Relaxed structures from a DFT study of the reaction Si-O + H2O → Si-OH + H-O of one molecule with one Si-O bond in amorphous SiOₓ with x = 1.5 (modelled as Si44O66)

They can include metastable forms, forms that only their symmetry keeps from distorting, and reference structures, such as a clean host or a free molecule. Many lattices were held, and may come from another functional. Learned potentials proposed many of the starting structures, and made any amorphous part.

A cell of the film with the gas or its products, at a minimum along the reaction's path (2 H, 67 O and 44 Si atoms), relaxed in r2SCAN+rVV10:
113
Lattice="12.0841 -0.2065 0.1246 -0.2069 12.0452 -0.0414 0.1246 -0.0413 11.9298" pbc="T T T"
Si 6.677 8.341 0.206
O 4.533 4.925 0.329
Si 9.557 11.264 0.538
Si 4.124 3.396 0.65
Si 3.229 8.554 0.781
O 10.529 3.942 0.94
Si 8.794 8.339 1.121
O 2.597 3.37 1.19
Si 0.735 7.152 1.205
O 1.187 5.603 1.262
O 9.332 9.864 1.313
O 9.75 0.434 1.613
O 1.941 8.121 1.678
O 5.14 2.939 1.836
Si 5.225 8.798 1.875
Si 1.672 4.321 2.123
O 11.545 7.177 2.281
O 0.369 3.438 2.539
Si 10.825 3.376 2.467
O 5.634 10.25 2.498
O 8.955 7.648 2.58
O 5.551 7.545 2.871
Si 9.991 1.253 2.981
Si 10.305 7.149 3.339
Si 5.608 3.341 3.366
O 3.584 11.704 3.361
O 5.876 4.975 3.521
Si 5.093 11.18 3.683
O 8.597 1.529 3.752
O 10.913 0.333 3.95
O 6.268 0.388 3.959
Si 5.237 6.415 3.965
Si 2.619 4.962 4.124
Si 10.195 4.988 4.135
O 3.622 6.278 4.1
O 1.081 11.727 4.2
Si 7.08 1.78 4.278
Si 2.766 0.245 4.519
O 2.747 1.856 4.466
O 10.712 8.156 4.545
Si 3.76 3.095 4.81
O 4.994 10.262 5.028
Si 11.73 11.824 5.016
O 11.534 5.097 5.07
O 8.991 4.607 5.198
O 5.849 6.939 5.352
Si 0.886 5.046 5.609
O 11.206 10.465 5.702
Si 10.72 8.94 5.958
O 3.113 11.846 5.953
O 0.091 1.097 6.079
O 4.078 3.148 6.412
O 0.8 3.638 6.443
Si 4.33 10.854 6.407
O 10.327 2.727 6.48
Si 7.154 2.283 6.611
Si 9.007 3.701 6.572
O 1.187 6.231 6.649
O 7.889 10.545 6.826
Si 11.804 2.269 6.942
Si 6.154 7.226 6.901
O 7.589 7.957 7.025
O 11.76 8.197 7.002
Si 8.697 9.143 7.136
O 5.5 11.725 7.122
O 2.313 8.487 7.245
O 7.897 1.044 7.447
Si 0.977 7.609 7.437
O 6.283 5.794 7.617
O 4.963 8.069 7.622
Si 7.027 11.647 7.649
Si 5.066 2.914 7.693
Si 3.716 9.116 7.762
O 9.209 4.599 7.921
H 2.019 4.083 8.005
O 11.935 2.044 8.526
O 2.705 4.324 8.648
O 4.399 1.82 8.713
Si 5.768 4.811 8.805
H 2.569 5.259 8.849
O 0.877 7.152 8.992
O 10.916 10.436 9.167
O 6.984 11.35 9.233
Si 9.591 9.419 9.276
O 3.516 9.585 9.3
Si 8.682 4.779 9.45
O 7.13 4.344 9.61
Si 0.41 1.667 9.81
O 4.804 5.692 9.786
O 8.806 6.361 9.783
O 2.015 1.872 9.955
Si 3.597 1.536 10.094
O 1.218 10.668 10.14
Si 11.862 11.225 10.245
Si 9.952 7.385 10.344
Si 7.828 10.488 10.309
O 3.715 -0.047 10.431
Si 12.059 6.527 10.399
Si 2.815 10.537 10.412
O 9.588 3.892 10.461
O 11.989 4.918 10.699
O 6.782 9.392 10.907
O 11.709 2.33 11.073
O 4.305 2.395 11.283
Si 10.985 3.764 11.279
Si 4.873 6.177 11.326
O 8.433 11.482 11.453
O 6.344 6.821 11.583
O 0.622 7.462 11.575
O 3.73 7.28 11.668
O 11.102 11.117 11.691
O 3.036 9.849 11.852
O 9.83 7.476 11.983

A cell of the film after the reaction (2 H, 67 O and 44 Si atoms), relaxed in r2SCAN+rVV10:
113
Lattice="12.0841 -0.2065 0.1246 -0.2069 12.0452 -0.0414 0.1246 -0.0413 11.9298" pbc="T T T"
Si 6.77 8.244 0.098
O 4.496 4.928 0.242
Si 4.121 3.405 0.622
Si 9.633 11.159 0.571
Si 3.317 8.602 0.658
Si 8.917 8.2 0.968
Si 0.866 7.205 1.096
O 9.965 3.437 1.173
O 1.467 5.709 1.184
O 2.638 3.374 1.273
O 9.371 9.734 1.295
O 2.014 8.253 1.573
O 9.858 0.29 1.698
O 5.205 2.966 1.752
Si 5.319 8.786 1.77
Si 1.664 4.387 2.091
O 11.669 7.113 2.192
O 0.275 3.58 2.31
O 9.026 7.401 2.379
O 5.685 10.263 2.374
Si 10.735 3.264 2.63
O 5.544 7.584 2.846
Si 10.029 1.117 3.084
Si 10.393 7.11 3.213
Si 5.649 3.377 3.288
O 3.559 11.603 3.293
O 5.9 5.01 3.434
Si 5.112 11.175 3.557
O 6.166 0.472 3.796
O 8.584 1.365 3.769
Si 5.235 6.426 3.91
O 3.623 6.268 4.05
O 10.935 0.233 4.078
Si 2.581 4.981 4.148
Si 7.076 1.767 4.212
Si 10.295 5.015 4.237
O 10.638 8.323 4.27
O 1.135 11.722 4.287
O 2.826 1.838 4.389
Si 2.838 0.229 4.489
Si 3.788 3.118 4.73
O 5.147 10.301 4.933
Si 11.796 11.8 5.124
O 11.61 5.191 5.208
O 9.058 4.697 5.289
O 5.851 6.911 5.31
Si 0.945 5.064 5.774
Si 10.759 8.911 5.772
O 11.271 10.442 5.786
O 3.284 11.895 5.899
O 0.146 1.07 6.192
O 4.13 3.211 6.334
Si 4.49 10.874 6.32
O 10.367 2.704 6.41
O 0.828 3.609 6.496
O 11.92 8.067 6.547
Si 7.188 2.237 6.55
Si 9.04 3.665 6.57
Si 6.225 7.215 6.838
O 2.516 8.465 6.845
O 8.032 10.52 6.781
O 7.669 7.93 6.911
Si 11.813 2.264 6.995
O 1.247 6.149 6.963
Si 8.804 9.086 7.063
O 5.642 11.705 7.103
Si 1.119 7.758 7.236
O 7.996 1.037 7.385
Si 5.102 2.911 7.616
O 6.369 5.799 7.585
O 5.07 8.079 7.588
Si 3.815 9.123 7.59
Si 7.179 11.619 7.612
O 9.239 4.416 7.998
O 11.823 2.083 8.597
O 4.29 1.939 8.654
Si 5.792 4.816 8.739
H 1.457 5.401 8.804
O 0.926 7.993 8.818
O 3.462 9.603 9.098
O 10.95 10.373 9.147
Si 9.682 9.278 9.226
O 7.17 11.325 9.195
Si 8.694 4.615 9.513
O 7.099 4.346 9.612
O 1.211 5.583 9.725
O 4.744 5.639 9.68
Si 0.322 1.638 9.849
O 9.026 6.155 9.867
Si 3.521 1.579 10.039
O 1.933 1.961 9.96
Si 0.386 6.997 9.993
O 1.243 10.666 10.116
Si 11.873 11.17 10.233
O 3.688 -0.014 10.254
Si 10.195 7.221 10.261
Si 7.943 10.406 10.282
Si 2.845 10.544 10.267
O 9.414 3.593 10.541
O 6.837 9.35 10.845
H 0.341 4.814 10.899
O 11.562 2.147 11.182
Si 4.848 6.16 11.215
O 4.233 2.392 11.257
O 6.344 6.769 11.44
O 11.604 4.739 11.547
O 0.795 7.544 11.462
O 8.535 11.386 11.45
Si 10.645 3.435 11.58
O 3.755 7.305 11.553
O 3.193 9.887 11.693
O 11.168 11.022 11.702
O 10.087 7.46 11.876

A cell of the film with the gas or its products, at a minimum along the reaction's path (2 H, 67 O and 44 Si atoms), relaxed in r2SCAN+rVV10:
113
Lattice="12.1691 0.0529 -0.1121 0.053 12.0625 -0.1557 -0.1116 -0.1557 11.8774" pbc="T T T"
Si 7.708 4.649 -0.098
O 0.786 0.712 0.083
O 2.24 6.104 0.072
O 2.79 11.118 0.34
O 3.267 1.566 0.607
O 5.554 7.353 0.729
Si 1.869 7.579 0.668
O 0.266 7.815 0.749
H 0.585 3.473 0.813
O 8.717 11 0.806
Si 2.13 0.49 0.996
Si 11.274 6.761 0.98
O 6.913 0.991 1.226
H 2.071 3.495 1.247
O 1.192 3.173 1.509
O 7.683 4.922 1.493
O 12.065 5.48 1.602
Si 7.906 11.965 1.814
O 10.17 7.283 2.036
O 2.485 7.733 2.163
Si 5.488 7.112 2.351
O 1.859 0.476 2.596
O 6.943 10.978 2.65
O 8.95 0.71 2.83
O 2.436 5.197 2.841
Si 7.296 5.688 2.889
Si 0.787 5.136 3.047
Si 3.301 6.591 3.016
O 5.696 8.607 3.03
O 8.312 8.726 3.04
Si 9.078 7.292 3.256
O 10.889 2.486 3.436
Si 6.97 9.546 3.401
O 0.541 6.507 3.933
Si 9.872 1.329 3.984
O 6.839 4.526 3.972
Si 12.104 3.395 4.079
Si 1.746 0.892 4.179
O 1.27 2.438 4.383
O 10.773 0.134 4.627
O 3.421 6.906 4.606
O 3.208 0.803 4.885
O 5.062 2.687 4.935
O 7.005 9.888 4.974
O 8.855 1.967 5.065
Si 6.018 3.972 5.266
Si 0.281 7.256 5.335
O 0.819 8.804 5.261
Si 10.121 7.222 5.367
Si 0.036 -0.045 5.538
O 5.625 0.105 5.5
O 11.577 3.907 5.534
Si 4.547 1.304 5.633
O 5.119 5.203 5.829
O 9.692 5.738 5.953
Si 4.215 6.555 5.99
Si 6.364 10.878 6.093
O 5.19 7.816 6.323
O 9.504 8.41 6.316
O 7.067 3.417 6.372
Si 0.601 9.991 6.361
Si 8.39 2.491 6.519
O 1.103 6.509 6.522
Si 10.55 4.532 6.612
O 12.039 1.009 6.737
O 4.349 1.506 7.243
O 9.546 3.403 7.165
O 1.99 10.303 7.164
Si 5.166 9.2 7.257
O 11.677 9.524 7.353
O 9.395 10.838 7.375
O 8.164 1.232 7.499
Si 2.418 6.574 7.494
Si 10.07 9.358 7.523
Si 7.991 11.69 7.566
O 11.387 5.094 7.865
O 3.073 3.595 8.116
Si 3.014 9.501 8.156
Si 0.396 1.24 8.348
O 2.006 1.163 8.333
O 2.409 7.988 8.332
Si 3.358 2.029 8.405
O 12.072 2.732 8.761
Si 2.318 4.807 8.971
Si 0.059 4.27 9.133
O 7.78 8.072 9.138
Si 6.279 8.702 9.238
O 12.002 0.215 9.288
Si 9.364 8.292 9.468
O 3.047 10.195 9.636
O 10.038 6.85 9.749
Si 7.411 11.39 9.815
O 3.927 1.882 9.913
O 5.364 7.612 10.023
O 6.372 10.118 10.053
O 11.537 4.742 10.427
O 6.613 0.675 10.484
Si 12.075 11.724 10.647
O 0.643 10.224 10.735
O 9.52 9.18 10.836
Si 10.336 5.743 10.906
O 6.493 5.39 11.004
Si 2.225 9.968 11.021
Si 3.305 5.232 11.05
O 10.555 11.604 11.135
O 9.032 4.824 11.151
Si 5.28 6.467 11.165
Si 9.184 10.745 11.182
Si 4.136 2.23 11.496
O 7.324 2.928 11.548
O 2.441 8.458 11.521
Si 6.369 1.642 11.763
O 3.711 3.794 11.764

A cell of the film after the reaction (2 H, 67 O and 44 Si atoms), relaxed in r2SCAN+rVV10:
113
Lattice="12.1691 0.0529 -0.1121 0.053 12.0625 -0.1557 -0.1116 -0.1557 11.8774" pbc="T T T"
Si 7.658 4.663 -0.131
O 2.162 5.965 -0.033
O 0.727 0.7 0.126
O 2.749 11.086 0.342
O 3.162 1.597 0.608
O 5.585 7.487 0.641
Si 1.82 7.386 0.707
O 8.634 10.891 0.802
O 0.224 7.521 0.888
Si 2.093 0.457 0.995
Si 10.981 6.767 0.95
H 1.563 4.747 1.097
O 6.92 0.954 1.186
O 7.731 5.014 1.443
O 9.921 7.646 1.787
Si 7.961 11.986 1.787
O 11.184 5.445 1.896
O 1.421 4.375 1.99
O 2.514 7.362 2.154
Si 5.646 7.36 2.28
H 3.038 4.441 2.527
O 1.812 0.469 2.592
O 9.094 0.742 2.657
O 3.836 4.982 2.699
Si 7.336 5.795 2.831
O 5.841 8.87 2.877
O 7.102 11.17 2.864
Si 0.259 4.996 2.962
Si 3.673 6.572 2.999
Si 9.1 7.393 3.198
O 8.408 8.865 3.316
Si 7.062 9.702 3.519
O 10.873 2.371 3.614
O 0.698 6.321 3.824
O 6.821 4.651 3.922
Si 9.853 1.178 3.994
Si 1.725 0.903 4.173
Si 12.052 3.309 4.209
O 1.304 2.473 4.313
O 10.799 12.017 4.441
O 3.447 6.825 4.59
O 3.189 0.806 4.863
O 5.012 2.74 4.895
O 8.764 1.715 5.054
O 6.901 9.9 5.098
Si 6.014 4.008 5.193
Si 0.378 7.138 5.206
Si 10.224 7.136 5.237
O 0.888 8.701 5.191
Si 0.07 11.941 5.357
O 5.612 0.164 5.477
Si 4.521 1.351 5.6
O 11.719 3.762 5.721
O 9.808 5.627 5.776
O 5.181 5.221 5.884
Si 4.23 6.542 5.993
O 7.072 3.363 6.246
O 9.559 8.273 6.221
Si 6.253 10.944 6.156
O 5.139 7.856 6.313
Si 0.611 9.896 6.282
O 1.125 6.392 6.438
Si 8.351 2.4 6.463
Si 10.563 4.462 6.61
O 11.941 0.88 6.745
O 9.516 3.334 7.056
O 4.313 1.495 7.216
O 11.637 9.479 7.242
O 1.948 10.221 7.158
Si 5.078 9.222 7.27
O 9.302 10.746 7.256
Si 10.031 9.288 7.412
O 8.139 1.208 7.532
Si 2.406 6.499 7.454
Si 7.955 11.66 7.571
O 11.29 5.068 7.908
O 3.018 3.519 8.114
Si 2.932 9.413 8.184
O 1.941 1.096 8.252
Si 0.332 1.18 8.335
O 2.321 7.899 8.315
Si 3.297 1.953 8.383
O 12.029 2.693 8.728
Si 2.281 4.754 8.933
Si 0.012 4.232 9.138
O 7.732 8.098 9.104
Si 6.23 8.723 9.211
O 11.969 0.187 9.329
Si 9.329 8.281 9.393
O 9.974 6.825 9.672
O 2.918 10.067 9.682
Si 7.395 11.371 9.818
O 3.836 1.738 9.895
O 5.302 7.607 9.946
O 6.321 10.124 10.054
O 6.627 0.688 10.445
O 11.504 4.741 10.431
Si 12.007 11.714 10.696
Si 10.246 5.709 10.825
O 9.533 9.173 10.755
O 0.542 10.193 10.826
O 8.956 4.757 11.016
Si 3.32 5.188 10.973
O 6.45 5.423 10.985
Si 5.251 6.511 11.139
Si 2.119 9.889 11.084
Si 9.141 10.703 11.183
O 10.483 11.613 11.183
Si 4.077 2.162 11.461
O 7.201 2.953 11.585
O 3.772 3.754 11.623
O 2.298 8.389 11.639
Si 6.321 1.611 11.745

A cell of the film with the gas or its products, at a minimum along the reaction's path (2 H, 67 O and 44 Si atoms), relaxed in r2SCAN+rVV10:
113
Lattice="12.1691 0.0529 -0.1121 0.053 12.0625 -0.1557 -0.1116 -0.1557 11.8774" pbc="T T T"
Si 6.454 1.86 -0.045
O 2.316 6.111 -0.014
O 0.759 0.766 0.203
O 2.86 11.238 0.318
Si 1.94 7.549 0.633
O 0.335 7.74 0.626
O 5.506 7.098 0.72
O 8.389 10.902 0.697
O 3.171 1.718 0.915
Si 11.32 6.738 0.92
Si 2.108 0.508 1.102
O 7.991 5.385 1.123
O 6.893 1.079 1.311
O 12.081 5.448 1.599
Si 7.815 11.932 1.793
O 10.367 7.501 1.981
O 2.522 7.627 2.148
Si 5.578 6.96 2.351
O 1.76 0.372 2.688
O 9.036 0.528 2.691
Si 7.671 5.868 2.653
O 6.826 11.04 2.705
O 2.422 5.115 2.853
O 5.832 8.503 2.926
Si 3.343 6.495 3.012
O 8.447 8.991 3.026
Si 0.777 5.13 3.061
Si 9.216 7.546 3.144
H 4.887 3.153 3.199
O 10.964 2.288 3.376
Si 6.974 9.568 3.376
H 7.467 3.846 3.539
O 5.565 3.658 3.667
O 8.023 4.631 3.667
Si 9.843 1.213 3.893
Si 12.09 3.301 4.033
O 0.526 6.444 3.99
Si 1.559 0.765 4.273
O 1.281 2.376 4.397
O 3.398 6.872 4.596
O 10.591 0.041 4.742
O 8.736 1.95 4.806
O 6.893 9.834 4.96
O 2.9 0.401 5.124
Si 5.427 3.634 5.309
Si 10.118 7.301 5.309
O 0.84 8.776 5.28
O 11.457 3.844 5.428
Si 0.263 7.244 5.368
Si 12.081 12 5.371
O 5.418 -0.005 5.644
O 4.334 2.488 5.603
O 4.973 5.092 5.826
O 9.68 5.814 5.842
Si 4.153 0.933 5.994
O 6.804 3.211 6.026
Si 4.145 6.49 5.995
Si 6.278 10.771 6.135
Si 8.216 2.461 6.245
O 9.456 8.454 6.272
O 5.171 7.689 6.385
Si 0.575 9.934 6.402
Si 10.413 4.525 6.471
O 1.037 6.478 6.576
O 11.87 0.875 6.887
O 9.278 3.47 6.901
O 1.952 10.197 7.229
O 8.086 1.214 7.257
Si 5.123 9.092 7.292
O 9.364 10.861 7.343
O 11.631 9.47 7.374
Si 2.38 6.461 7.515
Si 10.012 9.37 7.503
Si 7.951 11.706 7.5
O 3.978 0.873 7.612
O 11.249 4.981 7.77
O 3.035 3.27 8.245
Si 2.981 9.383 8.205
O 2.406 7.852 8.414
Si 0.077 1.145 8.537
O 1.666 1.032 8.733
Si 3.116 1.71 8.698
O 11.75 2.676 8.806
Si 2.26 4.592 8.918
Si -0.045 4.195 9.038
O 7.742 8.062 9.183
Si 6.269 8.752 9.272
O 11.597 0.199 9.515
Si 9.33 8.319 9.452
O 3.028 10.151 9.647
O 10.069 6.913 9.719
Si 7.457 11.507 9.781
O 6.417 10.223 9.976
O 5.33 7.752 10.137
O 3.719 1.602 10.188
O 11.632 4.864 10.336
O 6.679 0.772 10.545
O 6.522 5.43 10.732
O 9.069 4.723 10.783
Si 10.344 5.735 10.809
O 9.507 9.21 10.809
O 0.66 10.299 10.83
Si 3.307 5.17 10.948
Si 11.982 11.731 10.858
Si 5.271 6.428 11.066
Si 2.248 10.023 11.065
Si 9.149 10.748 11.214
Si 7.654 4.598 11.542
O 10.546 11.508 11.548
O 2.502 8.54 11.613
Si 4.061 2.195 11.668
O 7.221 3.055 11.679
O 3.793 3.796 11.719

A cell of the film after the reaction (2 H, 67 O and 44 Si atoms), relaxed in r2SCAN+rVV10:
113
Lattice="12.1691 0.0529 -0.1121 0.053 12.0625 -0.1557 -0.1116 -0.1557 11.8774" pbc="T T T"
Si 6.408 1.812 -0.078
Si 7.723 4.672 -0.072
O 2.326 6.141 0.003
O 0.728 0.743 0.215
O 2.866 11.256 0.289
Si 1.96 7.587 0.643
O 0.355 7.79 0.64
O 5.421 7.314 0.729
O 8.405 10.879 0.709
O 3.124 1.737 0.903
Si 11.361 6.769 0.923
Si 2.093 0.504 1.096
O 6.887 1.052 1.27
O 7.789 4.941 1.521
O 12.114 5.472 1.596
Si 7.849 11.955 1.774
O 10.359 7.5 1.96
O 2.51 7.667 2.168
Si 5.534 7.11 2.349
O 9.087 0.586 2.609
O 1.772 0.345 2.685
O 2.456 5.138 2.824
Si 7.504 5.922 2.802
O 6.894 11.105 2.756
Si 0.818 5.134 3.048
Si 3.347 6.533 3.019
O 5.799 8.628 2.966
O 8.445 8.995 3.015
Si 9.195 7.54 3.103
H 4.734 3.295 3.168
O 11.016 2.31 3.344
Si 7.003 9.625 3.404
O 5.481 3.777 3.552
Si 9.894 1.222 3.836
O 0.549 6.437 3.986
Si -0.019 3.242 4.132
O 7.494 5.129 4.244
Si 1.604 0.752 4.271
O 1.333 2.367 4.377
O 3.387 6.847 4.614
O 10.638 0.022 4.653
O 8.812 1.948 4.778
H 8.239 5.309 4.851
O 6.97 9.862 4.993
O 2.947 0.406 5.119
Si 5.504 3.679 5.193
Si 10.145 7.287 5.263
O 0.853 8.768 5.271
Si 12.097 11.988 5.337
O 11.522 3.811 5.435
Si 0.293 7.233 5.363
O 4.395 2.518 5.489
O 5.46 0.016 5.634
O 9.707 5.742 5.713
O 5.011 5.084 5.845
Si 4.209 0.991 5.951
O 6.819 3.136 5.97
Si 4.176 6.47 5.995
Si 6.295 10.793 6.142
Si 8.241 2.424 6.206
O 5.183 7.702 6.34
O 9.469 8.368 6.29
Si 10.454 4.489 6.448
Si 0.575 9.928 6.389
O 1.06 6.472 6.573
O 11.832 0.851 6.852
O 9.282 3.472 6.86
O 8.162 1.183 7.233
O 1.944 10.211 7.221
Si 5.121 9.098 7.253
O 9.354 10.792 7.349
O 11.635 9.443 7.355
Si 2.404 6.471 7.518
Si 10.021 9.311 7.509
Si 7.972 11.689 7.506
O 4.032 0.967 7.574
O 11.236 5.019 7.749
O 2.995 3.31 8.243
Si 2.989 9.398 8.18
O 2.41 7.871 8.4
Si 0.09 1.151 8.482
O 1.683 1.02 8.625
Si 3.114 1.744 8.656
O 11.788 2.7 8.71
Si 2.253 4.633 8.943
Si -0.062 4.221 9.027
O 7.733 8.034 9.094
Si 6.26 8.716 9.22
Si 9.306 8.258 9.448
O 11.617 0.245 9.5
O 3.062 10.16 9.624
O 9.967 6.82 9.752
Si 7.441 11.47 9.774
O 6.42 10.169 9.954
O 5.348 7.681 10.071
O 3.66 1.627 10.17
O 11.536 4.79 10.332
O 6.604 0.705 10.518
O 9.452 9.152 10.807
O 0.683 10.31 10.772
Si 11.982 11.725 10.827
Si 10.327 5.717 10.893
Si 3.323 5.186 10.977
O 6.583 5.502 11.037
Si 2.268 10.039 11.034
Si 5.277 6.47 11.138
O 9.065 4.742 11.158
Si 9.13 10.704 11.204
O 10.544 11.45 11.488
O 7.18 2.99 11.572
O 2.52 8.562 11.603
Si 4.027 2.192 11.655
O 3.793 3.799 11.727

A cell of the film with the gas or its products, at a minimum along the reaction's path (2 H, 67 O and 44 Si atoms), relaxed in r2SCAN+rVV10:
113
Lattice="12.0841 -0.2065 0.1246 -0.2069 12.0452 -0.0414 0.1246 -0.0413 11.9298" pbc="T T T"
O 4.579 4.819 0.249
Si 6.7 8.258 0.153
Si 9.594 11.167 0.485
Si 4.146 3.301 0.589
Si 3.248 8.457 0.717
O 10.554 3.845 0.889
O 2.617 3.302 1.123
Si 8.818 8.24 1.062
O 1.189 5.521 1.217
Si 0.748 7.072 1.161
O 9.385 9.755 1.242
O 9.791 0.322 1.576
O 1.966 8.031 1.626
O 5.147 2.846 1.788
Si 5.241 8.715 1.813
Si 1.693 4.24 2.069
O 11.561 7.111 2.235
Si 10.854 3.277 2.414
O 5.64 10.172 2.432
O 0.399 3.344 2.486
O 8.965 7.555 2.527
O 5.564 7.467 2.815
Si 10.018 1.159 2.935
Si 5.622 3.256 3.313
Si 10.314 7.051 3.285
O 3.599 11.63 3.312
O 5.887 4.892 3.454
Si 5.109 11.099 3.623
O 8.613 1.447 3.682
O 6.288 0.303 3.9
O 10.925 0.252 3.93
Si 5.255 6.332 3.906
Si 2.638 4.884 4.071
Si 10.218 4.889 4.075
O 3.641 6.2 4.055
Si 7.099 1.696 4.215
O 1.099 11.651 4.154
O 2.768 1.774 4.438
Si 2.785 0.163 4.478
O 10.707 8.04 4.507
Si 3.779 3.018 4.767
O 11.553 5.016 5.014
O 5.015 10.174 4.963
Si 11.748 11.723 4.979
O 9.013 4.506 5.139
O 5.882 6.85 5.29
Si 0.901 4.944 5.555
O 11.237 10.348 5.636
Si 10.741 8.832 5.914
O 3.132 11.746 5.906
O 0.099 0.966 6.072
O 0.823 3.512 6.343
Si 4.35 10.749 6.348
O 10.347 2.621 6.417
O 4.091 3.091 6.371
Si 7.171 2.191 6.548
Si 9.03 3.599 6.512
O 1.183 6.088 6.646
Si 6.186 7.125 6.84
O 7.913 10.445 6.781
Si 11.824 2.166 6.887
O 11.79 8.087 6.947
O 7.619 7.856 6.972
Si 8.722 9.045 7.094
O 5.517 11.612 7.078
O 2.349 8.349 7.161
O 7.908 0.947 7.38
Si 1.002 7.496 7.389
O 6.317 5.688 7.546
Si 5.086 2.828 7.642
O 4.994 7.964 7.565
Si 7.047 11.55 7.598
Si 3.738 9.001 7.69
O 9.24 4.494 7.861
H 2.036 4.001 8.018
O 11.963 1.99 8.478
O 4.423 1.73 8.658
O 2.706 4.241 8.677
Si 5.804 4.721 8.748
H 2.639 5.199 8.784
O 0.91 7.084 8.956
O 10.931 10.345 9.107
Si 9.61 9.325 9.233
O 3.521 9.475 9.225
O 7.017 11.272 9.186
Si 8.716 4.681 9.39
O 7.162 4.249 9.553
O 4.847 5.62 9.719
O 8.837 6.265 9.712
Si 0.434 1.583 9.751
O 2.041 1.768 9.897
Si 3.622 1.432 10.036
O 1.237 10.582 10.065
Si 0.002 6.649 10.229
Si 11.883 11.14 10.175
Si 9.975 7.287 10.292
Si 2.832 10.434 10.337
Si 7.852 10.404 10.263
O 3.538 11.89 10.315
O 9.621 3.798 10.405
O 12.017 4.834 10.655
O 6.799 9.311 10.854
O 11.742 2.241 11.024
O 4.323 2.28 11.236
Si 11.016 3.674 11.228
Si 4.906 6.086 11.266
O 8.46 11.391 11.412
O 6.373 6.736 11.532
O 0.636 7.384 11.531
O 3.752 7.174 11.616
O 11.133 11.037 11.627
O 3.046 9.743 11.776
O 9.837 7.349 11.932

A cell of the film with the gas or its products, at a minimum along the reaction's path (2 H, 67 O and 44 Si atoms), relaxed in r2SCAN+rVV10:
113
Lattice="12.0841 -0.2065 0.1246 -0.2069 12.0452 -0.0414 0.1246 -0.0413 11.9298" pbc="T T T"
Si 6.695 8.231 0.142
O 4.585 4.953 0.361
Si 9.522 11.212 0.412
Si 3.272 8.572 0.598
O 10.671 3.753 0.747
Si 4.342 3.415 0.804
Si 8.824 8.233 1.01
O 9.337 9.772 1.121
O 2.773 3.313 1.214
Si 0.825 7.084 1.155
O 1.337 5.558 1.322
O 9.663 0.361 1.505
O 2.003 8.132 1.516
Si 5.222 8.714 1.795
O 5.277 3.124 2.074
Si 1.773 4.217 2.137
O 11.635 7.157 2.217
Si 10.905 3.273 2.317
O 5.667 10.194 2.339
O 0.445 3.32 2.415
O 9.021 7.619 2.497
Si 10.005 1.176 2.853
O 5.374 7.518 2.895
Si 10.372 7.1 3.246
O 3.599 11.636 3.214
Si 5.128 11.151 3.507
O 8.626 1.507 3.627
Si 5.698 3.428 3.622
O 6.266 0.399 3.731
O 10.911 0.194 3.774
O 5.895 5.059 3.823
Si 10.234 4.934 3.989
Si 5.101 6.468 4.081
O 1.108 11.696 4.069
Si 7.133 1.702 4.219
Si 2.583 4.81 4.231
O 3.506 6.189 4.184
Si 2.803 0.178 4.396
O 2.837 1.79 4.392
O 10.742 8.074 4.487
O 5.086 10.243 4.861
Si 11.741 11.761 4.865
Si 3.79 2.997 4.955
O 8.93 4.65 4.983
O 11.516 5.052 5.006
O 5.594 7.153 5.445
O 11.252 10.407 5.582
Si 0.797 4.93 5.673
O 3.159 11.745 5.81
O 0.045 1.083 5.882
Si 10.788 8.884 5.885
O 10.213 2.669 5.956
Si 4.41 10.794 6.245
Si 8.962 3.671 6.303
Si 7.218 2.157 6.508
O 3.998 2.858 6.588
O 0.54 3.592 6.574
O 1.19 6.165 6.627
Si 11.535 2.172 6.75
O 7.986 10.512 6.749
O 7.602 7.926 6.925
O 11.872 8.184 6.905
Si 6.117 7.299 6.952
O 5.578 11.685 6.952
Si 8.746 9.08 7.061
O 2.428 8.403 7.254
Si 1.05 7.569 7.39
O 7.95 0.998 7.452
O 6.238 5.827 7.592
Si 7.076 11.584 7.565
Si 5.237 2.763 7.661
O 9.257 4.45 7.715
Si 3.77 9.181 7.729
O 5.06 8.169 7.838
O 11.033 1.794 8.245
O 1.424 1.557 8.541
Si 5.817 4.735 8.707
H 2.015 2.29 8.811
O 4.976 1.696 8.896
O 0.895 7.173 8.949
O 3.523 9.949 9.136
O 10.92 10.176 9.131
O 6.943 11.203 9.124
Si 9.546 9.248 9.23
Si 8.76 4.641 9.259
Si 12.066 1.277 9.408
O 7.198 4.241 9.447
O 8.868 6.218 9.6
O 4.764 5.425 9.766
O 2.924 2.87 10.024
H 3.217 3.794 10.046
O 1.193 10.76 10.11
Si 11.771 11.148 10.12
Si 0.017 6.648 10.196
Si 7.79 10.386 10.232
Si 4.09 1.718 10.264
O 9.67 3.792 10.29
Si 9.964 7.229 10.266
Si 2.788 10.737 10.346
O 3.529 0.229 10.53
O 12.088 4.819 10.546
O 11.804 2.237 10.71
O 6.729 9.362 10.919
Si 11.086 3.639 11.074
Si 4.891 6.119 11.239
O 8.417 11.437 11.307
O 6.378 6.756 11.387
O 0.656 7.314 11.524
O 3.774 7.275 11.489
O 4.86 2.296 11.579
O 11.078 11.124 11.596
O 3.1 9.89 11.691
O 9.815 7.279 11.907
